Relaxed surfaces of LaSrTaMgO6 (P21)

Miller indices refer to the conventional cell with roughly a = 5.6 Å, b = 5.7 Å, c = 8.0 Å, beta = 90.0°. A slab's termination, or an adsorbate's site, needn't be the most stable one. Unless it was free, the lattice is the bulk crystal's, which may come from another functional.

A (001) slab (4 La, 4 Mg, 24 O, 4 Sr and 4 Ta atoms), relaxed in r2SCAN with the first 18 atoms held:
40
Lattice="5.629 0 0 0 5.6497 0 0 0 29.8982" pbc="T T F"
Mg 1.4 0.017 12.044
Ta 4.233 2.836 12.081
O 0.144 4.027 12.25
O 5.385 1.254 12.264
Sr 1.358 2.697 14.029
O 3.851 2.906 13.981
Sr 4.259 5.522 14.043
O 1.767 0.082 14.091
O 5.474 1.203 15.821
O 0.233 4.079 15.808
Ta 1.385 0.012 15.99
Mg 4.218 2.842 16.028
O 2.607 1.555 16.41
O 2.948 4.455 16.401
La 4.196 0.186 18.027
La 1.418 3.011 18.032
O 0.972 5.563 17.991
O 4.642 2.738 18.068
O 0.03 1.415 7.892
O 0.095 4.274 7.92
Mg 4.257 2.889 8.116
Ta 1.294 0.058 8.176
O 2.759 1.443 8.416
O 2.813 4.366 8.434
O 0.995 0.028 10.031
La 4.133 0.141 9.988
La 1.43 2.934 9.957
O 4.65 2.765 10.09
O 2.674 1.62 11.641
O 2.995 4.374 11.637
O 2.622 1.683 19.71
O 3.082 4.425 19.716
Ta 4.258 2.825 20.079
Mg 1.367 5.631 20.115
O 5.296 1.166 20.213
O 0.233 3.916 20.204
Sr 1.447 2.557 21.918
Sr 4.054 5.531 21.927
O 3.931 2.9 21.992
O 1.704 0.166 22.119

A (112) slab (8 La, 8 Mg, 48 O, 8 Sr and 8 Ta atoms), relaxed in r2SCAN with the first 32 atoms held:
80
Lattice="7.9752 0 0 -0.0266 11.2893 0 0 0 27.1627" pbc="T T F"
O 0.962 9.219 11.842
O 0.977 3.105 12.076
O 5.063 3.903 12.13
Sr 0.952 6.447 12.08
Sr 4.878 6.414 12.133
Ta 7.006 9.161 12.138
Mg 3.027 3.541 12.181
Ta 6.997 3.561 12.214
Mg 3.009 9.176 12.177
La 1.17 0.637 12.252
La 5.132 0.622 12.274
O 5.048 9.271 12.609
O 7.228 10.832 13.296
O 3.272 1.836 13.359
O 7.316 5.061 13.4
O 2.725 7.58 13.463
O 6.753 2.315 13.7
O 2.813 4.773 13.843
O 7.237 8.077 13.818
O 2.636 10.459 13.779
O 4.964 6.401 14.663
O 4.98 0.287 14.897
Sr 4.954 3.629 14.901
Ta 3.024 0.743 15.035
Mg 7.029 0.723 15.002
O 1.09 1.085 14.951
Sr 0.905 3.596 14.954
Ta 3.033 6.343 14.959
Mg 7.011 6.358 14.998
La 1.132 9.094 15.095
La 5.145 9.108 15.073
O 1.075 6.453 15.431
O 2.846 1.955 8.004
O 2.933 4.69 8.328
O 2.942 10.195 8.34
O 7.073 2.533 8.432
Ta 3.087 0.575 9.225
O 5.035 0.629 9.204
La 1.128 3.188 9.239
La 5.014 3.194 9.181
O 4.952 6.403 9.175
O 1.039 6.675 9.176
Ta 2.967 6.189 9.421
Sr 4.85 9.201 9.431
Mg 7.012 0.799 9.494
Sr 1.121 9.205 9.463
Mg 6.972 6.272 9.56
O 1.069 0.644 9.731
O 7.227 4.625 10.508
O 3.124 7.931 10.492
O 6.787 10.278 10.523
O 3.278 2.28 10.553
O 2.825 5.226 10.99
O 6.812 7.575 11.014
O 6.708 1.89 11.106
O 3.218 10.86 11.071
O 3.233 8.066 16.038
O 7.17 10.331 16.141
O 3.286 2.26 16.233
O 6.815 4.692 16.193
O 6.646 7.662 16.582
O 2.845 10.879 16.648
O 6.913 1.955 16.701
O 3.328 5.295 16.67
Sr 0.877 0.794 17.568
Mg 3.097 3.625 17.589
O 0.999 9.016 17.611
Sr 5.105 0.708 17.66
Ta 6.95 3.694 17.735
Mg 3.031 9.079 17.73
O 1.004 3.401 17.82
O 5.014 9.42 17.795
Ta 6.995 9.347 17.969
La 0.97 6.64 18.057
La 5.097 6.671 18.127
O 5.076 3.336 18.193
O 3.023 7.347 18.806
O 7.094 11.001 18.837
O 7.089 5.181 18.872
O 7.025 7.909 19.174

A (010) slab (4 La, 4 Mg, 24 O, 4 Sr and 4 Ta atoms), relaxed in r2SCAN with the first 16 atoms held:
40
Lattice="5.629 0 0 0.0037 7.9876 0 0 0 26.6379" pbc="T T F"
Sr 1.366 4.001 11.787
O 4.653 7.949 11.828
Mg 4.226 2.002 11.932
Ta 4.24 5.948 11.926
O 3.858 4.049 11.996
La 1.429 7.985 12.1
O 0.152 5.78 13.117
O 0.241 2.222 13.168
O 2.955 1.628 13.545
O 3.019 6.368 13.47
Sr 4.267 3.987 14.612
O 0.98 0.039 14.653
Ta 1.393 2.04 14.751
O 1.774 3.939 14.821
Mg 1.407 5.986 14.757
La 4.204 0.003 14.925
O 3.106 1.842 8.131
O 3.345 6.181 8.162
Sr 4.205 4.047 8.836
O 1.023 0.087 8.929
O 1.527 3.922 9.039
Mg 1.603 6.018 9.118
La 4.226 7.89 9.137
Ta 1.551 1.973 9.209
O 5.427 2.19 10.162
O 5.396 5.79 10.332
O 2.514 1.744 10.8
O 2.607 6.329 10.835
O 5.427 2.161 15.879
O 5.356 5.771 15.918
O 2.598 1.701 16.348
O 2.637 6.237 16.536
Sr 1.447 3.947 17.54
Ta 4.389 5.902 17.49
O 4.397 7.925 17.538
Mg 4.401 2.058 17.569
La 1.282 0.135 17.806
O 3.915 4.056 17.77
O 0.518 1.965 18.573
O 0.285 5.972 18.601

A (111) slab (6 La, 6 Mg, 36 O, 6 Sr and 6 Ta atoms), relaxed in r2SCAN with the first 22 atoms held:
60
Lattice="7.9752 0 0 3.9756 8.9288 0 0 0 26.2809" pbc="T T F"
Sr 4.954 7.65 11.326
Sr 8.881 7.634 11.387
O 2.663 3.064 11.671
O 9.065 5.251 12.178
O 2.751 0.233 12.28
Mg 7.029 4.924 12.341
O 4.98 4.477 12.378
Ta 3.024 4.954 12.365
O 7.264 0.816 12.461
O 3.343 6.751 13.017
La 5.172 2.191 13.326
La 1.159 2.184 13.351
O 6.815 6.618 13.529
O 8.966 8.422 13.792
O 7.275 3.679 13.997
Ta 7.035 8.46 14.091
Mg 11.014 8.487 14.124
O 2.78 4.241 14.169
O 5.078 8.714 14.504
O 3.281 1.483 14.662
Sr 8.956 5.868 14.894
Sr 4.908 5.852 14.954
Sr 1.377 0.686 8.123
O 6.624 4.814 8.322
O 5.022 7.098 8.496
O 7.257 1.982 8.714
O 8.938 6.313 8.801
O 2.889 2.717 8.892
Ta 6.954 6.591 8.916
Mg 10.96 6.785 8.977
O 7.177 8.509 9.329
La 4.98 3.765 9.663
La 9.047 3.918 9.712
O 10.81 8.356 10.06
O 1.038 1.154 10.447
O 3.291 5.417 10.37
Mg 3.052 1.336 10.544
Ta 7.06 1.307 10.473
O 6.772 6.124 10.694
O 5.076 1.583 10.839
O 7.224 3.26 11.108
O 6.666 1.28 15.243
O 5.066 3.467 15.714
O 10.873 7.263 15.752
O 8.975 2.696 15.901
Mg 3.019 3.165 15.92
Ta 7.044 3.189 15.963
O 7.181 8.025 16.111
O 7.246 5.024 16.473
La 1.293 0.596 16.88
La 5.172 0.564 16.937
O 2.92 4.9 17.155
Mg 7.133 6.623 17.494
Ta 10.987 6.806 17.542
O 3.347 1.817 17.575
O 6.605 2.478 17.69
O 5.053 6.482 17.811
O 9.103 7.044 17.966
O 11.368 8.632 18.045
Sr 4.775 3.912 18.243

A (011) slab (6 La, 6 Mg, 36 O, 6 Sr and 6 Ta atoms), relaxed in r2SCAN with the first 22 atoms held:
60
Lattice="5.629 0 0 0.0037 9.7837 0 0 0 29.4719" pbc="T T F"
Mg 1.403 1.638 12.433
Mg 4.226 6.538 12.427
O 0.241 7.432 13.309
O 2.674 2.874 13.534
O 4.649 4.812 13.52
Sr 4.267 9.706 13.468
O 5.388 2.172 13.569
O 1.771 0.004 13.667
La 1.425 4.999 13.722
O 2.955 7.165 13.959
Ta 1.393 8.197 14.707
Ta 4.236 3.235 14.756
O 5.481 9.022 15.582
Sr 1.362 1.565 15.767
O 0.148 3.785 15.826
O 3.015 4.47 15.773
O 0.98 6.506 15.782
O 3.855 1.725 15.91
La 4.204 6.634 16.025
O 2.614 8.745 16.209
Mg 4.222 0.017 17.039
Mg 1.403 4.901 17.045
Mg 1.315 8.248 8.323
O 0.281 4.246 8.764
O 5.146 8.458 8.799
Sr 4.257 6.126 8.945
O 2.486 9.565 8.925
O 4.775 1.512 8.959
O 1.858 6.605 9.057
La 1.376 1.918 9.24
O 2.932 3.95 9.453
Ta 4.224 9.775 9.981
Ta 1.389 4.979 10.093
O 5.494 5.824 10.998
O 0.175 0.486 11.128
O 3.028 1.222 11.142
O 0.98 3.291 11.237
Sr 1.424 8.12 11.318
O 3.87 8.31 11.3
La 4.189 3.343 11.372
O 2.61 5.546 11.648
Sr 4.287 3.204 17.968
O 0.074 1.093 18.126
O 5.378 5.427 18.194
O 2.665 6.105 18.168
O 4.645 8.124 18.176
O 1.82 3.274 18.34
La 1.449 8.229 18.387
O 2.852 0.593 18.485
Ta 4.245 6.504 19.449
Ta 1.468 1.677 19.455
Sr 1.391 5.013 20.187
O 3.024 7.758 20.282
La 4.284 9.677 20.314
O 0.922 0.045 20.355
O 0.145 7.074 20.368
O 0.272 2.805 20.568
O 3.8 4.979 20.603
O 2.995 1.939 20.774
Mg 4.217 3.268 21.203

A (012) slab (8 La, 8 Mg, 48 O, 8 Sr and 8 Ta atoms), relaxed in r2SCAN with the first 29 atoms held:
80
Lattice="5.629 0 0 0.0037 13.8375 0 0 0 28.4177" pbc="T T F"
Ta 4.236 5.752 11.846
Mg 4.226 12.703 11.811
O 1.771 2.343 11.896
La 4.204 9.38 11.91
O 0.237 0.002 12.344
O 3.015 7.255 12.394
O 0.148 6.627 12.671
O 2.955 13.805 13.046
Ta 1.389 1.189 13.407
Sr 1.362 4.514 13.356
O 3.855 4.713 13.437
Mg 1.403 8.085 13.449
O 4.649 11.44 13.417
La 1.425 11.684 13.544
O 5.477 2.259 13.957
O 2.674 9.618 14.075
O 5.388 8.968 14.342
O 2.61 2.207 14.641
Sr 4.263 6.813 14.997
O 0.98 13.791 14.984
Mg 4.222 3.479 15.072
Ta 4.236 10.365 15.107
La 4.2 0.156 15.171
O 1.771 6.956 15.158
O 0.237 4.616 15.606
O 3.015 11.868 15.655
O 0.148 11.241 15.932
O 2.951 4.58 16.308
Sr 1.362 9.128 16.617
O 4.379 0.004 7.424
O 3.127 6.821 8.082
Sr 4.187 11.594 8.457
La 4.186 4.958 8.579
Ta 4.256 1.258 8.733
O 0.772 5.088 8.711
O 3.028 2.674 8.791
Mg 4.219 8.194 8.809
O 1.797 11.773 8.772
O 0.158 9.342 8.946
O 0.243 1.959 9.297
O 2.954 9.334 9.728
Mg 1.347 3.585 9.976
La 1.487 6.93 9.967
Ta 1.332 10.437 10.059
O 3.844 0.196 10.212
O 4.714 6.914 10.225
Sr 1.39 13.692 10.235
O 5.397 11.558 10.61
O 2.737 4.954 10.75
O 5.385 4.318 11.14
O 2.541 11.509 11.412
O 0.939 9.291 11.707
Sr 4.234 2.314 11.86
Ta 1.364 5.792 16.644
O 4.697 2.187 16.715
La 1.432 2.38 16.748
Mg 1.449 12.733 16.658
O 3.83 9.385 16.755
O 2.813 0.327 17.236
O 5.552 6.997 17.189
O 5.603 13.671 17.674
O 2.62 6.793 17.938
Sr 4.292 11.616 18.133
O 0.879 4.557 18.231
O 1.83 11.512 18.363
Ta 4.274 1.137 18.468
Mg 4.211 8.055 18.479
La 4.092 4.819 18.57
O 2.903 2.489 18.869
O 5.57 9.493 19.051
O 0.097 2.032 19.436
O 3.839 13.633 19.72
Mg 1.445 3.419 19.755
O 4.832 6.595 19.812
Ta 1.424 10.35 19.765
O 2.74 9.033 19.853
Sr 1.418 13.701 19.886
La 1.416 6.757 20.049
O 2.389 4.882 20.509
O 1.088 11.551 21.081

A (11-1) slab (6 La, 6 Mg, 36 O, 6 Sr and 6 Ta atoms), relaxed in r2SCAN with the first 23 atoms held:
60
Lattice="7.9752 0 0 -3.9704 8.9265 0 0 0 26.9052" pbc="T T F"
O 2.66 4.148 11.388
O 0.986 1.917 11.949
O 2.778 6.852 11.949
Ta -0.946 2.179 12.098
Mg 3.033 2.221 12.096
O 5.072 2.661 12.143
O -0.703 6.377 12.295
O 3.338 0.293 12.818
La 5.169 4.946 13.08
La 1.156 4.962 13.101
O 6.81 0.622 13.232
O -2.886 7.648 13.513
O -0.714 3.428 13.659
Ta -0.951 7.619 13.863
Mg 3.053 7.581 13.872
O 2.749 2.933 14.017
O 1.004 7.343 14.252
O 3.279 5.588 14.449
Sr 0.976 1.262 14.652
Sr 4.902 1.302 14.701
O -1.313 5.928 14.956
O 4.988 3.697 15.517
O -1.195 8.632 15.517
O 4.788 0.67 8.094
O 1.328 0.885 8.213
O -0.948 2.707 8.33
Mg 6.937 0.638 8.521
Ta 3.055 0.396 8.748
O 3.168 4.438 8.78
O 3.168 7.56 9.309
La 1.041 3.228 9.431
La 5.175 3.2 9.496
O -1.053 7.762 9.718
O 1.02 5.756 9.962
O 3.208 1.627 10.119
Ta 2.972 5.819 10.107
Mg -0.931 5.852 10.427
O 6.711 1.118 10.488
O 4.994 5.603 10.572
O -0.781 3.851 10.91
Sr -3.201 8.34 11.141
Sr 1.092 8.323 11.16
Mg -0.962 4.056 15.619
Ta 3.061 4.015 15.687
O 1.092 4.438 15.746
O 3.175 8.081 16.087
O -0.6 2.102 16.256
La 1.123 6.814 16.608
O 2.83 2.424 16.916
La -2.557 6.647 16.915
O 5.147 0.578 17.264
O 3.278 5.153 17.321
Mg 3.024 0.393 17.362
Ta 7.137 0.682 17.427
O -1.251 4.649 17.555
O 0.989 0.172 17.782
O -0.609 7.419 17.864
Sr 5.048 3.103 18.097
Sr 0.726 3.398 18.109
O 6.992 1.811 18.94

A (11-2) slab (8 La, 8 Mg, 48 O, 8 Sr and 8 Ta atoms), relaxed in r2SCAN with the first 32 atoms held:
80
Lattice="7.9752 0 0 0.0319 11.2855 0 0 0 26.682" pbc="T T F"
O 5.089 10.528 11.551
Sr 4.949 2.014 11.829
O 5.072 5.364 11.828
Sr 0.9 2.067 11.863
O 0.986 4.597 11.879
Mg 3.033 4.932 11.923
Ta 7.03 4.893 11.938
Mg 3.053 10.579 11.913
Ta 7.024 10.612 11.893
La 5.169 7.828 11.995
La 1.156 7.85 12.01
O 1.004 10.473 12.349
O 7.261 6.571 13.024
O 6.748 0.81 13.142
O 3.279 8.871 13.09
O 3.338 3.332 13.217
O 6.81 3.775 13.506
O 2.749 6.215 13.521
O 6.662 9.353 13.465
O 3.267 0.469 13.62
O 1.085 2.06 14.374
Ta 3.019 2.143 14.715
Mg 7.024 2.11 14.736
Sr 0.976 4.831 14.651
Sr 4.902 4.884 14.685
O 4.988 7.414 14.702
Mg 7.035 7.749 14.746
O 1.099 8.181 14.65
Ta 3.057 7.71 14.76
La 1.196 10.645 14.818
La 5.158 10.667 14.832
O 4.974 2.004 15.171
O 2.902 0.433 8.037
O 7.009 4.078 8.15
O 3.142 5.938 8.145
O 6.906 9.559 8.088
Sr 0.925 10.398 8.807
O 1.11 7.636 8.863
Sr 5.046 10.522 8.952
O 4.958 2.004 9.073
Mg 7.005 2.278 9.13
O 1.105 2.383 9.052
La 0.99 4.856 9.054
La 5.163 4.881 9.141
Mg 7.046 7.935 9.124
Ta 2.995 1.867 9.198
Ta 3.004 7.514 9.228
O 4.982 7.624 9.359
O 3.178 3.765 10.069
O 2.864 9.287 10.125
O 7.205 6.044 10.238
O 7.283 0.49 10.362
O 2.863 0.975 10.817
O 6.771 3.338 10.804
O 2.808 6.601 10.831
O 7.245 8.875 10.923
O 3.235 9.457 15.744
O 7.231 0.443 15.868
O 2.842 3.681 15.882
O 7.22 6.085 15.852
O 2.679 0.93 16.355
O 2.878 6.593 16.364
O 7.156 3.267 16.603
O 6.811 9.083 16.553
Ta 7.074 5.185 17.449
Mg 3.014 4.799 17.512
O 5.109 4.851 17.467
Ta 7.074 10.821 17.491
O 5.078 10.973 17.452
La 5.004 2.235 17.606
Sr 4.922 7.722 17.636
Mg 3.089 10.37 17.564
O 0.978 10.46 17.624
La 1.154 2.284 17.703
O 0.977 4.796 17.83
Sr 1.142 7.859 17.799
O 3.115 2.995 18.549
O 7.08 1.1 18.59
O 6.99 6.632 18.595
O 3.125 8.741 18.581

A (110) slab (6 La, 6 Mg, 36 O, 6 Sr and 6 Ta atoms), relaxed in r2SCAN with the first 20 atoms held:
60
Lattice="7.9752 0 0 0.0026 7.9876 0 0 0 26.0461" pbc="T T F"
Sr 4.951 3.985 11.808
O 6.751 2.206 11.886
Sr 0.903 3.998 11.869
O 3.262 6.366 11.887
O 3.27 1.626 11.983
O 6.724 5.763 11.986
La 1.17 7.983 12.047
La 5.129 0 12.072
O 1.087 2.219 13.64
O 7.254 7.946 13.558
O 3.34 3.936 13.721
O 0.988 5.777 13.669
Ta 3.022 2.037 13.941
Mg 7.026 1.999 13.932
Ta 7.032 5.945 13.919
Mg 3.036 5.983 13.936
O 2.66 0.036 14.164
O 4.977 1.616 14.166
O 6.813 4.046 14.239
O 5.075 6.356 14.175
O 2.655 2.155 7.782
O 7.209 6.564 7.823
O 2.78 5.835 7.91
O 7.177 1.618 7.962
Sr 4.543 3.867 8.017
Sr 1.071 4.015 8.032
La 1.141 0.113 8.146
La 5.384 7.872 8.173
O 5.056 2.192 9.635
O 4.989 5.784 9.602
O 3.308 7.951 9.569
O 7.31 3.949 9.711
Mg 3.027 1.96 9.946
Ta 3.049 6.021 9.938
Ta 6.987 2.067 9.978
Mg 7.034 5.972 9.964
O 6.665 0.042 10.149
O 0.965 1.633 10.106
O 2.831 4.059 10.07
O 1.097 6.357 10.085
O 2.816 2.211 15.848
O 7.27 6.309 15.829
O 7.264 1.776 15.912
O 2.854 5.702 15.933
Sr 0.96 3.988 16.011
Sr 4.975 3.958 16.041
La 5.093 7.952 16.216
La 1.111 7.984 16.276
O 5.092 1.988 17.646
O 3.109 7.92 17.606
O 7.057 3.944 17.701
O 4.987 5.988 17.672
Ta 7.068 2.014 17.77
Ta 3.02 5.847 17.791
O 6.945 0.056 17.928
Mg 3.042 2.028 17.891
Mg 7.048 5.981 17.878
O 1.001 1.882 17.986
O 1.118 6.118 17.971
O 3.041 4.021 18.135

A (101) slab (6 La, 6 Mg, 36 O, 6 Sr and 6 Ta atoms), relaxed in r2SCAN:
60
Lattice="5.6497 0 0 0 9.7739 0 0 0 29.4415" pbc="T T F"
Mg 2.706 2.282 8.343
O 0.864 2.045 8.594
O 1.561 6.075 8.777
Sr 2.838 8.554 8.84
O 3.9 0.988 8.952
O 4.35 6.396 9.125
O 0.466 8.971 9.207
O 3.188 3.839 9.263
La 0.009 4.332 9.285
Ta 5.642 0.838 9.951
Ta 2.853 5.732 10.117
O 5.401 2.623 10.976
O 2.68 7.455 11.015
Sr 5.641 7.414 11.128
O 1.369 4.917 11.231
O 1.554 0.606 11.262
O 4.51 0.11 11.462
La 3.014 2.515 11.476
O 4.131 5 11.512
Mg 2.838 9.005 12.363
Mg 0.015 4.082 12.508
O 1.583 3.04 13.342
O 1.155 8.183 13.268
La 0.187 0.844 13.486
Sr 2.737 5.765 13.507
O 4.363 2.873 13.584
O 4.061 7.892 13.595
O 2.766 0.652 13.905
O 0.115 5.585 13.89
Ta 5.642 7.379 14.592
Ta 2.817 2.479 14.85
O 5.591 9.206 15.536
O 2.939 4.273 15.552
O 1.236 1.966 15.847
Sr 5.562 4.093 15.934
O 1.538 6.985 15.857
La 3.011 9.014 15.955
O 4.408 6.818 16.099
O 3.98 1.675 16.174
Mg 2.84 5.776 16.933
Mg 0.013 0.853 17.079
O 1.307 4.858 17.93
La 0.189 7.343 17.965
O 1.685 9.748 17.98
O 4.194 4.941 18.21
O 4.379 9.252 18.179
Sr 2.816 2.444 18.313
O 5.505 2.403 18.426
O 2.576 7.234 18.466
Ta 0.028 4.126 19.325
Ta 2.817 9.02 19.49
O 3.291 0.887 20.235
La 2.834 5.526 20.157
O 0.363 6.019 20.179
O 1.526 3.462 20.316
O 1.076 8.87 20.489
Sr 0.013 1.304 20.602
O 4.386 3.783 20.665
O 3.689 7.813 20.848
Mg 5.531 7.575 21.098

A (001) slab (8 La, 8 Mg, 48 O, 8 Sr and 8 Ta atoms), relaxed in r2SCAN:
80
Lattice="5.6497 0 0 0 11.258 0 0 0 31.7251" pbc="T T F"
O 3.046 7.459 7.76
O 0.11 9.483 7.883
Sr 5.374 7.071 7.983
Sr 2.737 9.658 7.964
O 4.17 5.345 9.604
O 1.164 5.69 9.554
O 4.052 11.062 9.644
O 1.31 0.136 9.687
Mg 2.806 6.899 9.653
Ta 0.022 9.995 9.698
Mg 2.861 1.416 10.03
Ta 0.017 4.265 10.092
O 4.459 8.355 10.172
O 1.535 8.636 10.185
O 4.4 2.731 10.35
O 1.486 2.944 10.304
La 0.188 7.258 11.793
La 3.009 9.792 11.774
O 5.563 10.249 11.809
La 0.155 1.355 11.886
La 2.95 4.201 11.903
O 5.637 4.731 11.888
O 2.721 6.594 11.859
O 2.752 0.95 11.957
O 4.358 2.652 13.471
O 1.602 2.946 13.499
O 4.358 8.259 13.464
O 1.613 8.573 13.454
Ta 2.841 1.394 13.933
Mg 0.008 4.224 13.928
Ta 2.824 7.009 13.868
Mg 0.013 9.866 13.869
O 1.27 0.234 14.13
O 4.024 5.479 14.062
O 1.27 5.846 14.105
O 4.071 11.157 14.115
O 2.911 1.814 15.823
Sr 5.516 6.98 15.848
O 2.9 7.405 15.772
Sr 2.708 9.89 15.826
Sr 5.532 1.379 15.899
Sr 2.691 4.289 15.877
O 0.086 9.455 15.902
O 0.075 3.864 15.953
O 1.247 0.113 17.61
O 4.095 5.423 17.62
O 4.095 11.035 17.595
O 1.199 5.79 17.663
Mg 2.833 7.045 17.797
Ta 0.016 9.875 17.792
Mg 2.838 1.403 17.856
Ta 5.649 4.26 17.857
O 4.427 8.323 18.226
O 4.437 2.696 18.271
O 1.533 3.01 18.261
O 1.533 8.617 18.255
O 2.812 6.538 19.837
La 0.126 7.068 19.822
La 2.979 9.914 19.839
O 5.576 10.319 19.769
O 2.738 1.02 19.916
La 3.013 4.012 19.932
O 5.546 4.675 19.866
La 0.185 1.477 19.951
O 4.311 8.326 21.421
O 1.575 8.538 21.375
O 4.36 2.633 21.54
O 1.634 2.914 21.553
Ta 2.842 7.004 21.633
Mg 0.036 9.854 21.695
Ta 2.847 1.274 22.027
O 4.134 11.133 22.039
O 1.228 0.207 22.081
Mg 5.63 4.37 22.072
O 1.345 5.924 22.121
O 3.989 5.579 22.171
Sr 2.549 4.198 23.742
Sr 5.561 1.611 23.761
O 2.935 1.786 23.842
O 0.221 3.811 23.965
